Relaxed structures from a DFT study of Sc in place of Ga at the 180° domain wall on (21-30) in wurtzite GaN

They can include metastable forms and reference structures, such as a clean host or a free molecule. Learned potentials proposed many of the starting structures, and made any amorphous part.

The defect with the wall at one place (Ga107N108Sc), relaxed in r2SCAN+rVV10:
216
Lattice="10.3488 0 0 0 8.4054 0 -0.0001 2.9988 28.1843" pbc="T T T"
N 2.78 0.243 0.389
N 7.954 0.243 0.389
Ga 4.755 0.26 0.397
Ga 9.929 0.26 0.396
N 0.192 2.03 0.738
Ga 2.168 2.012 0.742
N 5.365 2.03 0.741
Ga 7.341 2.012 0.742
N 2.775 5.657 1.439
N 7.948 5.657 1.438
Ga 9.928 5.661 1.447
Ga 4.754 5.661 1.45
Ga 2.146 7.442 1.744
Ga 7.319 7.442 1.744
N 0.207 7.45 1.754
N 5.381 7.451 1.757
Ga 4.731 2.649 2.446
Ga 9.905 2.649 2.442
N 2.79 2.651 2.451
N 7.964 2.651 2.451
N 0.204 4.441 2.793
Ga 2.147 4.447 2.789
N 5.377 4.441 2.8
Ga 7.32 4.447 2.789
N 2.785 8.052 3.483
Ga 4.731 8.055 3.491
N 7.959 8.052 3.483
Ga 9.906 8.055 3.487
N 0.198 1.446 3.828
Ga 2.146 1.444 3.834
N 5.372 1.448 3.835
Ga 7.32 1.444 3.833
N 2.786 5.047 4.526
Ga 4.732 5.047 4.532
N 7.959 5.047 4.525
Ga 9.906 5.048 4.522
N 0.198 6.848 4.864
Ga 2.148 6.849 4.866
N 5.372 6.848 4.87
Ga 7.322 6.849 4.866
N 2.786 2.046 5.564
Ga 4.734 2.046 5.567
N 7.96 2.046 5.564
Ga 9.909 2.045 5.558
N 0.2 3.845 5.896
Ga 2.148 3.847 5.909
N 5.372 3.846 5.915
Ga 7.32 3.847 5.908
N 2.786 7.449 6.601
Ga 4.734 7.449 6.604
N 7.96 7.449 6.6
Ga 9.909 7.448 6.597
N 0.199 0.842 6.939
Ga 2.148 0.844 6.948
Ga 7.322 0.844 6.948
N 5.373 0.844 6.952
N 2.788 4.447 7.643
Ga 4.736 4.447 7.65
N 7.958 4.447 7.641
Ga 9.908 4.447 7.622
N 0.199 6.244 7.975
Ga 2.146 6.247 7.982
N 5.372 6.25 7.99
Ga 7.319 6.248 7.982
N 2.786 1.442 8.682
Ga 4.733 1.446 8.684
N 7.961 1.443 8.681
Ga 9.911 1.445 8.669
N 0.202 3.248 8.992
Ga 2.147 3.242 9.021
N 5.372 3.244 9.036
Ga 7.317 3.241 9.02
Ga 4.734 6.848 9.729
Ga 9.909 6.838 9.711
N 2.792 6.851 9.716
N 7.964 6.852 9.714
N 0.207 8.625 10.036
Ga 2.148 8.644 10.07
N 5.375 8.646 10.07
Ga 7.316 8.644 10.067
Ga 9.91 3.861 10.719
N 2.799 3.845 10.759
Ga 4.739 3.854 10.78
N 7.97 3.85 10.752
N 0.189 5.644 11.08
Ga 2.17 5.635 11.072
N 5.361 5.642 11.085
Ga 7.341 5.638 11.071
Ga 9.927 9.266 11.733
N 2.784 9.262 11.78
Ga 4.761 9.286 11.786
N 7.953 9.261 11.772
N 0.201 2.619 12.008
Ga 2.166 2.628 12.114
Ga 7.359 2.632 12.118
N 5.388 2.651 12.142
N 2.238 6.248 12.916
Ga 0.261 6.302 12.919
Ga 5.431 6.268 12.925
N 7.402 6.258 12.913
Ga 2.846 8.019 13.275
N 4.82 8.038 13.275
Ga 8.026 8.025 13.272
N 10.004 8.073 13.264
Sc 0.161 3.244 13.956
N 2.269 3.244 13.955
Ga 5.457 3.257 13.985
N 7.482 3.25 13.971
Ga 2.874 5.036 14.275
N 4.822 5.048 14.293
Ga 8.03 5.082 14.293
N 9.955 5.176 14.316
Ga 0.28 8.621 15.011
N 2.226 8.646 14.992
Ga 5.453 8.645 14.985
N 7.392 8.637 14.99
Ga 2.872 2.042 15.326
N 4.824 2.041 15.339
Ga 8.029 2.017 15.369
N 9.955 1.955 15.446
N 2.235 5.643 16.023
N 7.392 5.647 16.039
Ga 5.449 5.651 16.038
Ga 0.286 5.662 16.053
Ga 2.867 7.444 16.381
Ga 8.042 7.442 16.386
N 9.989 7.441 16.41
N 4.813 7.451 16.38
Ga 0.282 2.623 17.114
N 2.232 2.637 17.072
Ga 5.448 2.643 17.082
N 7.391 2.642 17.088
Ga 2.862 4.442 17.414
N 4.81 4.445 17.417
Ga 8.039 4.442 17.417
N 9.991 4.435 17.42
N 2.227 8.046 18.113
Ga 5.453 8.047 18.113
N 7.401 8.049 18.115
Ga 0.277 8.05 18.13
Ga 2.866 9.846 18.462
N 4.813 9.846 18.463
Ga 8.04 9.847 18.471
N 9.987 9.843 18.501
N 2.226 5.043 19.149
Ga 0.277 5.042 19.155
Ga 5.452 5.044 19.151
N 7.402 5.044 19.151
Ga 2.865 6.844 19.498
N 4.814 6.845 19.498
Ga 8.04 6.845 19.5
N 9.988 6.841 19.508
Ga 0.28 10.448 20.217
N 2.229 10.448 20.196
Ga 5.451 10.447 20.196
N 7.399 10.448 20.201
Ga 2.865 3.844 20.536
N 4.814 3.844 20.536
Ga 8.039 3.844 20.538
N 9.988 3.845 20.543
Ga 0.278 7.444 21.237
N 2.227 7.446 21.231
Ga 5.452 7.446 21.231
N 7.401 7.446 21.232
Ga 2.866 9.245 21.58
N 4.814 9.246 21.58
Ga 8.039 9.246 21.583
N 9.988 9.243 21.593
Ga 0.278 4.445 22.274
N 2.227 4.445 22.268
Ga 5.452 4.444 22.269
N 7.401 4.445 22.27
Ga 2.865 6.245 22.616
N 4.814 6.244 22.616
Ga 8.039 6.245 22.617
N 9.988 6.244 22.621
Ga 0.277 9.846 23.321
N 2.227 9.847 23.313
Ga 5.451 9.847 23.314
N 7.4 9.848 23.315
Ga 2.867 3.244 23.65
N 4.814 3.244 23.653
Ga 8.042 3.244 23.651
N 9.989 3.244 23.656
Ga 0.279 6.847 24.349
N 2.227 6.843 24.348
Ga 5.453 6.847 24.346
N 7.401 6.843 24.348
Ga 2.868 8.641 24.691
N 4.815 8.644 24.697
Ga 8.042 8.641 24.692
N 9.989 8.643 24.702
Ga 0.279 3.844 25.392
N 2.222 3.85 25.381
Ga 5.453 3.844 25.39
N 7.396 3.85 25.382
Ga 2.868 5.642 25.735
N 4.809 5.64 25.729
Ga 8.042 5.641 25.736
N 9.984 5.639 25.731
N 2.218 9.245 26.425
N 7.392 9.245 26.425
Ga 0.28 9.254 26.438
Ga 5.453 9.254 26.436
Ga 2.845 11.035 26.731
N 4.825 11.04 26.742
Ga 8.019 11.035 26.731
N 9.999 11.039 26.742
Ga 0.258 6.279 27.439
N 2.234 6.261 27.441
Ga 5.431 6.278 27.439
N 7.407 6.261 27.441
Ga 2.845 8.031 27.784
N 4.82 8.047 27.792
Ga 8.018 8.031 27.784
N 9.993 8.047 27.791

The defect with the wall at one place (Ga107N108Sc), relaxed in r2SCAN+rVV10:
216
Lattice="10.3488 0 0 0 8.4054 0 -0.0001 2.9988 28.1843" pbc="T T T"
N 2.78 0.243 0.389
N 7.954 0.243 0.389
Ga 4.755 0.26 0.397
Ga 9.929 0.26 0.396
N 0.192 2.03 0.739
Ga 2.168 2.012 0.742
N 5.365 2.03 0.741
Ga 7.341 2.012 0.742
N 2.775 5.657 1.438
Ga 4.754 5.661 1.45
N 7.948 5.657 1.437
Ga 9.928 5.662 1.446
Ga 2.145 7.442 1.745
Ga 7.319 7.442 1.744
N 0.207 7.451 1.755
N 5.381 7.451 1.758
Ga 4.731 2.649 2.446
Ga 9.905 2.649 2.443
N 2.789 2.651 2.452
N 7.963 2.651 2.451
N 0.203 4.441 2.793
Ga 2.146 4.447 2.788
N 5.377 4.441 2.799
Ga 7.319 4.447 2.788
N 2.784 8.052 3.484
Ga 4.731 8.055 3.491
N 7.958 8.052 3.483
Ga 9.905 8.055 3.487
N 0.198 1.447 3.829
Ga 2.145 1.444 3.834
N 5.372 1.448 3.835
Ga 7.319 1.444 3.834
N 2.785 5.048 4.525
Ga 4.731 5.048 4.531
N 7.958 5.048 4.523
Ga 9.905 5.049 4.521
N 0.197 6.848 4.865
Ga 2.147 6.849 4.868
N 5.371 6.849 4.871
Ga 7.321 6.85 4.866
N 2.785 2.046 5.565
Ga 4.733 2.046 5.567
N 7.958 2.046 5.564
Ga 9.908 2.045 5.559
N 0.199 3.845 5.893
Ga 2.147 3.848 5.907
N 5.371 3.846 5.912
Ga 7.319 3.847 5.905
N 2.784 7.449 6.603
N 7.958 7.45 6.6
Ga 9.908 7.45 6.597
Ga 4.733 7.45 6.605
N 0.198 0.844 6.942
Ga 2.146 0.845 6.95
Ga 7.321 0.845 6.949
N 5.371 0.845 6.954
N 2.787 4.448 7.639
Ga 4.733 4.447 7.645
N 7.956 4.448 7.636
Ga 9.905 4.448 7.617
N 0.198 6.242 7.976
Ga 2.147 6.247 7.987
N 5.37 6.249 7.991
Ga 7.319 6.248 7.984
N 2.784 1.445 8.685
Ga 4.733 1.445 8.688
N 7.96 1.446 8.683
Ga 9.912 1.445 8.675
Ga 2.146 3.248 9.02
N 5.37 3.248 9.032
Ga 7.316 3.247 9.017
N 0.2 3.252 8.988
N 2.784 6.843 9.722
N 7.957 6.845 9.715
Ga 9.906 6.84 9.705
Ga 4.731 6.851 9.723
N 0.2 8.628 10.042
Ga 2.146 8.642 10.063
N 5.369 8.65 10.076
Ga 7.316 8.643 10.06
N 7.964 3.857 10.746
Ga 9.907 3.857 10.713
Ga 4.737 3.848 10.773
N 2.793 3.855 10.755
N 0.198 5.649 11.108
Ga 2.143 5.646 11.118
N 5.373 5.646 11.108
Ga 7.314 5.648 11.105
N 2.797 9.246 11.801
N 7.968 9.245 11.795
Ga 9.908 9.241 11.769
Ga 4.736 9.263 11.818
N 0.195 2.611 11.995
Ga 2.163 2.631 12.098
N 5.381 2.643 12.13
Ga 7.357 2.635 12.102
N 2.781 6.261 12.827
Ga 4.758 6.282 12.823
N 7.937 6.272 12.809
Ga 9.915 6.326 12.813
Ga 2.171 8.037 13.171
Ga 7.334 8.043 13.165
N 0.196 8.085 13.171
N 5.36 8.056 13.179
Sc 0.162 3.246 13.942
N 2.265 3.233 13.944
N 7.479 3.242 13.959
Ga 5.458 3.26 13.971
Ga 2.853 5.008 14.313
N 4.841 5.032 14.313
Ga 8.013 5.056 14.323
N 9.981 5.158 14.338
N 2.244 8.647 15.017
N 7.404 8.639 15.016
Ga 5.429 8.655 15.028
Ga 0.262 8.628 15.05
Ga 2.873 2.033 15.319
N 4.821 2.049 15.335
Ga 8.03 2.01 15.361
N 9.953 1.963 15.444
N 2.234 5.644 16.032
Ga 5.452 5.648 16.031
N 7.392 5.65 16.043
Ga 0.29 5.661 16.052
Ga 2.869 7.443 16.377
N 4.81 7.442 16.385
Ga 8.045 7.444 16.38
N 9.987 7.435 16.418
Ga 0.284 2.627 17.114
N 2.235 2.638 17.068
Ga 5.451 2.648 17.081
N 7.394 2.644 17.084
Ga 2.867 4.439 17.421
N 4.814 4.447 17.42
Ga 8.044 4.44 17.421
N 9.994 4.437 17.424
N 2.229 8.043 18.115
Ga 5.457 8.046 18.118
N 7.404 8.046 18.116
Ga 0.281 8.05 18.137
Ga 2.867 9.845 18.459
N 4.815 9.845 18.46
Ga 8.041 9.847 18.467
N 9.989 9.843 18.499
Ga 0.279 5.042 19.158
N 2.228 5.043 19.152
Ga 5.455 5.044 19.152
N 7.404 5.045 19.152
Ga 2.867 6.844 19.5
N 4.816 6.844 19.5
Ga 8.042 6.845 19.501
N 9.99 6.841 19.51
Ga 0.282 10.448 20.216
N 2.231 10.447 20.195
Ga 5.453 10.447 20.194
N 7.401 10.448 20.198
Ga 2.868 3.843 20.538
N 4.816 3.843 20.537
Ga 8.041 3.843 20.539
N 9.99 3.844 20.545
Ga 0.28 7.444 21.24
N 2.229 7.445 21.233
Ga 5.454 7.446 21.233
N 7.403 7.446 21.233
Ga 2.868 9.246 21.58
N 4.816 9.246 21.579
Ga 8.041 9.246 21.582
N 9.99 9.243 21.592
Ga 0.28 4.444 22.275
N 2.228 4.444 22.269
Ga 5.454 4.443 22.27
N 7.402 4.445 22.27
Ga 2.867 6.244 22.617
N 4.816 6.244 22.616
Ga 8.041 6.244 22.618
N 9.989 6.243 22.622
Ga 0.278 9.846 23.321
N 2.228 9.847 23.313
Ga 5.452 9.847 23.314
N 7.402 9.848 23.314
Ga 2.869 3.243 23.651
N 4.815 3.244 23.654
Ga 8.043 3.243 23.651
N 9.99 3.244 23.657
N 2.228 6.843 24.348
Ga 5.454 6.847 24.347
N 7.402 6.843 24.349
Ga 0.28 6.847 24.35
Ga 2.869 8.641 24.691
N 4.816 8.644 24.697
Ga 8.043 8.641 24.692
N 9.99 8.643 24.701
Ga 0.28 3.844 25.393
N 2.222 3.849 25.382
Ga 5.454 3.844 25.391
N 7.396 3.85 25.382
Ga 2.869 5.641 25.736
N 4.81 5.64 25.73
Ga 8.043 5.641 25.736
N 9.984 5.639 25.731
N 2.219 9.245 26.424
N 7.392 9.246 26.424
Ga 0.28 9.254 26.438
Ga 5.454 9.254 26.436
Ga 2.846 11.035 26.731
N 4.825 11.04 26.742
Ga 8.02 11.035 26.731
N 9.999 11.039 26.743
Ga 0.258 6.279 27.439
N 2.234 6.261 27.441
Ga 5.432 6.279 27.439
N 7.408 6.261 27.441
Ga 2.845 8.031 27.784
N 4.82 8.048 27.792
Ga 8.018 8.031 27.784
N 9.994 8.047 27.791

The defect with the wall at one place (Ga107N108Sc), relaxed in r2SCAN+rVV10:
216
Lattice="10.3488 0 0 0 8.4054 0 -0.0001 2.9988 28.1843" pbc="T T T"
N 2.784 0.243 0.392
N 7.957 0.243 0.392
Ga 4.759 0.26 0.399
Ga 9.932 0.26 0.399
N 0.195 2.03 0.741
Ga 2.171 2.012 0.744
N 5.369 2.03 0.742
Ga 7.345 2.012 0.744
N 2.779 5.657 1.44
N 7.952 5.657 1.44
Ga 9.932 5.662 1.45
Ga 4.758 5.661 1.452
Ga 2.149 7.442 1.747
Ga 7.323 7.442 1.747
N 0.21 7.45 1.758
N 5.385 7.451 1.76
Ga 4.735 2.649 2.447
Ga 9.909 2.649 2.445
N 2.793 2.651 2.453
N 7.967 2.651 2.453
N 0.207 4.441 2.796
Ga 2.15 4.447 2.791
N 5.381 4.441 2.801
Ga 7.323 4.447 2.791
N 2.788 8.052 3.486
Ga 4.734 8.055 3.494
N 7.962 8.052 3.486
Ga 9.909 8.055 3.491
N 0.201 1.447 3.831
Ga 2.149 1.444 3.835
N 5.375 1.448 3.835
Ga 7.323 1.444 3.836
N 2.788 5.048 4.526
Ga 4.735 5.048 4.532
N 7.962 5.047 4.527
Ga 9.909 5.049 4.525
N 0.201 6.848 4.868
Ga 2.151 6.849 4.87
N 5.375 6.849 4.873
Ga 7.325 6.849 4.87
N 2.788 2.047 5.566
Ga 4.737 2.046 5.567
N 7.962 2.047 5.566
Ga 9.911 2.046 5.561
N 0.202 3.846 5.899
Ga 2.15 3.848 5.909
N 5.375 3.847 5.913
Ga 7.323 3.847 5.911
N 2.788 7.45 6.604
Ga 4.737 7.45 6.607
N 7.962 7.449 6.605
Ga 9.912 7.449 6.601
N 0.201 0.844 6.943
Ga 2.15 0.845 6.949
N 5.375 0.845 6.952
Ga 7.324 0.845 6.95
N 2.79 4.449 7.639
Ga 4.737 4.448 7.645
N 7.96 4.448 7.643
Ga 9.909 4.449 7.624
N 0.201 6.243 7.981
Ga 2.15 6.247 7.988
N 5.374 6.249 7.993
Ga 7.323 6.248 7.99
N 2.787 1.447 8.683
Ga 4.736 1.446 8.685
N 7.964 1.446 8.683
Ga 9.914 1.445 8.674
Ga 2.148 3.25 9.022
N 5.376 3.246 9.03
Ga 7.324 3.246 9.029
N 0.2 3.251 8.996
N 2.788 6.847 9.723
Ga 4.738 6.849 9.728
N 7.961 6.846 9.725
Ga 9.911 6.838 9.714
N 0.201 8.632 10.043
Ga 2.147 8.646 10.061
Ga 7.321 8.649 10.063
N 5.375 8.652 10.069
Ga 9.908 3.852 10.723
N 7.957 3.844 10.764
N 2.798 3.856 10.751
Ga 4.742 3.855 10.759
N 0.196 5.65 11.116
Ga 2.145 5.647 11.108
Ga 7.323 5.645 11.109
N 5.377 5.651 11.117
N 2.802 9.247 11.794
Ga 4.741 9.248 11.809
Ga 9.908 9.244 11.767
N 7.962 9.254 11.797
N 0.236 2.611 12.016
Ga 2.16 2.636 12.112
N 5.364 2.647 12.154
Ga 7.314 2.643 12.161
N 7.964 6.246 12.849
N 2.801 6.257 12.84
Ga 4.738 6.262 12.856
Ga 9.906 6.294 12.854
Ga 2.165 8.046 13.155
N 5.365 8.047 13.17
Ga 7.343 8.04 13.158
N 0.185 8.079 13.161
N 7.923 3.247 13.882
N 2.712 3.257 13.871
Ga 4.733 3.279 13.867
Sc 10.027 3.26 13.883
N 5.349 5.05 14.222
Ga 7.336 5.027 14.214
Ga 2.181 5.074 14.224
N 0.214 5.177 14.249
Ga 0.26 8.623 15.038
N 2.234 8.632 15.009
N 7.408 8.642 15.007
Ga 5.432 8.668 15.011
Ga 2.83 2.004 15.369
N 4.803 2.033 15.355
Ga 8.028 2.002 15.373
N 9.995 1.956 15.46
N 7.41 5.649 16.056
Ga 0.282 5.675 16.104
N 2.263 5.651 16.078
Ga 5.43 5.659 16.069
Ga 2.878 7.441 16.378
Ga 8.041 7.436 16.37
N 9.978 7.44 16.415
N 4.815 7.454 16.379
Ga 0.286 2.627 17.123
N 2.227 2.642 17.088
Ga 5.456 2.645 17.064
N 7.398 2.644 17.078
Ga 2.877 4.437 17.426
N 4.818 4.438 17.425
Ga 8.044 4.443 17.412
N 9.991 4.431 17.432
N 2.232 8.048 18.116
N 7.407 8.046 18.111
Ga 0.283 8.055 18.137
Ga 5.462 8.052 18.117
Ga 2.874 9.843 18.471
Ga 8.043 9.844 18.467
N 9.989 9.843 18.506
N 4.821 9.85 18.46
Ga 0.284 5.041 19.166
N 2.232 5.041 19.159
Ga 5.462 5.043 19.157
N 7.409 5.042 19.152
Ga 2.869 6.844 19.499
N 4.819 6.844 19.496
Ga 8.044 6.844 19.497
N 9.994 6.841 19.509
Ga 0.284 10.446 20.221
N 2.234 10.448 20.201
Ga 5.457 10.448 20.195
N 7.404 10.448 20.198
Ga 2.871 3.844 20.543
N 4.82 3.844 20.539
Ga 8.045 3.843 20.539
N 9.993 3.843 20.549
Ga 0.283 7.444 21.24
N 2.232 7.445 21.233
Ga 5.457 7.445 21.231
N 7.406 7.445 21.231
Ga 2.871 9.245 21.584
N 4.82 9.246 21.58
Ga 8.044 9.245 21.582
N 9.992 9.242 21.596
Ga 0.283 4.444 22.279
N 2.232 4.444 22.274
Ga 5.458 4.443 22.272
N 7.406 4.444 22.271
Ga 2.87 6.244 22.619
N 4.819 6.244 22.616
Ga 8.044 6.244 22.617
N 9.993 6.243 22.623
Ga 0.282 9.845 23.324
N 2.232 9.847 23.316
Ga 5.456 9.846 23.314
N 7.405 9.847 23.314
Ga 2.872 3.243 23.654
N 4.819 3.243 23.656
Ga 8.046 3.243 23.652
N 9.993 3.243 23.66
Ga 5.458 6.847 24.347
N 7.406 6.843 24.349
Ga 0.283 6.847 24.352
N 2.232 6.843 24.35
Ga 2.873 8.64 24.694
N 4.819 8.644 24.698
Ga 8.046 8.641 24.693
N 9.993 8.643 24.704
Ga 0.283 3.844 25.395
N 2.226 3.849 25.385
Ga 5.458 3.843 25.393
N 7.4 3.849 25.384
Ga 2.873 5.641 25.738
N 4.814 5.64 25.73
Ga 8.046 5.641 25.737
N 9.988 5.639 25.733
N 2.222 9.245 26.427
N 7.396 9.245 26.426
Ga 0.284 9.254 26.441
Ga 5.458 9.254 26.438
Ga 2.85 11.035 26.734
N 4.829 11.039 26.744
Ga 8.024 11.035 26.733
N 10.003 11.039 26.745
Ga 0.262 6.279 27.441
N 2.238 6.261 27.443
Ga 5.436 6.278 27.44
N 7.411 6.26 27.442
Ga 2.849 8.031 27.786
N 4.824 8.047 27.793
Ga 8.022 8.031 27.786
N 9.997 8.047 27.794

The defect with the wall at one place (Ga107N108Sc), relaxed in r2SCAN+rVV10:
216
Lattice="10.3488 0 0 0 8.4054 0 -0.0001 2.9988 28.1843" pbc="T T T"
N 2.784 0.243 0.392
N 7.958 0.243 0.391
Ga 4.759 0.26 0.399
Ga 9.933 0.26 0.398
N 0.195 2.03 0.741
Ga 2.171 2.012 0.744
N 5.369 2.03 0.743
Ga 7.345 2.012 0.744
N 2.778 5.657 1.441
N 7.952 5.656 1.44
Ga 4.757 5.661 1.452
Ga 9.931 5.661 1.45
Ga 2.149 7.442 1.747
Ga 7.323 7.442 1.746
N 0.21 7.45 1.758
N 5.384 7.451 1.76
Ga 4.734 2.649 2.448
Ga 9.908 2.649 2.446
N 2.792 2.651 2.454
N 7.966 2.651 2.453
N 0.206 4.441 2.797
Ga 2.149 4.447 2.791
N 5.38 4.441 2.802
Ga 7.323 4.447 2.791
N 2.787 8.051 3.486
Ga 4.733 8.055 3.493
N 7.961 8.051 3.486
Ga 9.907 8.055 3.491
N 0.2 1.447 3.832
Ga 2.148 1.443 3.836
N 5.374 1.447 3.836
Ga 7.322 1.443 3.836
N 2.787 5.047 4.528
Ga 4.733 5.048 4.533
N 7.96 5.047 4.528
Ga 9.907 5.048 4.526
N 0.199 6.848 4.868
Ga 2.149 6.849 4.87
N 5.373 6.848 4.873
Ga 7.323 6.849 4.87
N 2.786 2.046 5.567
Ga 4.734 2.046 5.568
N 7.96 2.046 5.567
Ga 9.909 2.045 5.562
N 0.199 3.845 5.902
Ga 2.148 3.847 5.91
N 5.373 3.846 5.914
Ga 7.321 3.847 5.911
N 2.785 7.45 6.604
Ga 4.734 7.449 6.606
N 7.96 7.449 6.604
Ga 9.909 7.449 6.601
N 0.199 0.843 6.946
Ga 2.147 0.845 6.951
N 5.372 0.845 6.954
Ga 7.321 0.844 6.951
N 2.786 4.447 7.642
Ga 4.734 4.447 7.646
N 7.958 4.447 7.643
Ga 9.906 4.448 7.628
N 0.198 6.244 7.981
Ga 2.147 6.247 7.987
N 5.371 6.248 7.991
Ga 7.319 6.248 7.988
N 2.784 1.446 8.685
Ga 4.733 1.446 8.686
N 7.96 1.445 8.684
Ga 9.91 1.444 8.676
N 0.197 3.25 9.003
Ga 2.145 3.248 9.026
N 5.372 3.246 9.032
Ga 7.32 3.246 9.028
N 2.785 6.847 9.721
Ga 4.733 6.847 9.724
N 7.958 6.847 9.72
Ga 9.907 6.84 9.711
N 0.197 8.633 10.049
Ga 2.145 8.646 10.067
N 5.372 8.648 10.07
Ga 7.32 8.647 10.067
Ga 9.909 3.85 10.731
N 7.955 3.846 10.764
N 2.79 3.856 10.757
Ga 4.735 3.852 10.764
Ga 7.32 5.649 11.105
N 0.193 5.652 11.11
Ga 2.142 5.651 11.107
N 5.373 5.652 11.113
N 2.791 9.238 11.801
Ga 4.734 9.246 11.803
N 7.955 9.248 11.801
Ga 9.906 9.246 11.77
N 0.23 2.618 12.044
Ga 2.161 2.634 12.121
Ga 7.296 2.639 12.142
N 5.349 2.646 12.155
N 2.792 6.262 12.836
Ga 4.732 6.255 12.848
N 7.96 6.253 12.842
Ga 9.907 6.282 12.845
N 5.381 8.049 13.193
Ga 7.321 8.048 13.198
N 0.197 8.076 13.185
Ga 2.141 8.053 13.198
N 2.757 3.242 13.892
N 7.888 3.24 13.888
Sc 9.949 3.249 13.906
Ga 4.718 3.253 13.904
N 5.332 5.048 14.216
Ga 7.314 5.039 14.195
Ga 2.186 5.065 14.21
N 0.217 5.155 14.232
N 2.787 8.65 14.909
Ga 9.933 8.649 14.929
Ga 4.758 8.674 14.907
N 7.95 8.655 14.913
Ga 2.188 2.011 15.286
N 5.34 2.046 15.272
Ga 7.318 2.019 15.258
N 0.224 1.968 15.36
N 7.404 5.636 16.044
N 2.257 5.644 16.066
Ga 0.283 5.68 16.083
Ga 5.428 5.661 16.06
Ga 2.858 7.418 16.411
N 4.832 7.437 16.405
Ga 8.013 7.406 16.406
N 9.985 7.426 16.43
N 7.413 2.644 17.098
N 2.267 2.656 17.12
Ga 5.432 2.655 17.118
Ga 0.288 2.639 17.158
Ga 2.884 4.441 17.423
N 4.819 4.448 17.427
Ga 8.049 4.431 17.401
N 9.993 4.437 17.421
Ga 5.464 8.05 18.114
N 7.403 8.049 18.119
Ga 0.285 8.054 18.123
N 2.229 8.054 18.12
Ga 2.88 9.846 18.471
N 4.82 9.841 18.473
Ga 8.045 9.847 18.457
N 9.988 9.838 18.498
N 7.415 5.044 19.145
Ga 0.287 5.048 19.161
N 2.234 5.048 19.157
Ga 5.468 5.05 19.16
Ga 2.873 6.846 19.505
N 4.822 6.848 19.502
Ga 8.05 6.843 19.501
N 9.997 6.846 19.507
Ga 0.288 10.447 20.219
N 2.236 10.447 20.204
Ga 5.464 10.448 20.204
N 7.41 10.446 20.196
Ga 2.873 3.845 20.539
N 4.823 3.845 20.538
Ga 8.047 3.843 20.534
N 9.997 3.844 20.542
Ga 0.286 7.445 21.238
N 2.235 7.448 21.236
Ga 5.46 7.447 21.234
N 7.409 7.446 21.232
Ga 2.874 9.247 21.586
N 4.822 9.246 21.584
Ga 8.047 9.246 21.581
N 9.995 9.243 21.593
Ga 0.286 4.445 22.275
N 2.235 4.445 22.272
Ga 5.46 4.444 22.272
N 7.409 4.444 22.268
Ga 2.873 6.245 22.619
N 4.822 6.244 22.618
Ga 8.047 6.244 22.617
N 9.995 6.244 22.621
Ga 0.284 9.847 23.323
N 2.234 9.848 23.318
Ga 5.459 9.847 23.318
N 7.408 9.847 23.314
Ga 2.874 3.244 23.653
N 4.822 3.245 23.656
Ga 8.048 3.244 23.651
N 9.996 3.244 23.657
Ga 5.46 6.847 24.349
N 7.408 6.843 24.349
Ga 0.285 6.847 24.351
N 2.233 6.843 24.35
Ga 2.875 8.641 24.695
N 4.821 8.644 24.7
Ga 8.049 8.641 24.693
N 9.995 8.643 24.703
Ga 0.285 3.844 25.394
N 2.228 3.85 25.384
Ga 5.459 3.844 25.393
N 7.402 3.849 25.382
Ga 2.874 5.642 25.738
N 4.816 5.64 25.732
Ga 8.048 5.641 25.737
N 9.99 5.64 25.732
N 2.224 9.245 26.428
N 7.398 9.245 26.426
Ga 0.285 9.254 26.44
Ga 5.459 9.254 26.439
Ga 2.851 11.035 26.734
N 4.83 11.04 26.744
Ga 8.025 11.035 26.732
N 10.004 11.04 26.744
Ga 0.262 6.279 27.441
N 2.238 6.261 27.443
Ga 5.436 6.279 27.441
N 7.412 6.26 27.442
Ga 2.849 8.031 27.787
N 4.825 8.048 27.794
Ga 8.023 8.031 27.786
N 9.998 8.047 27.794
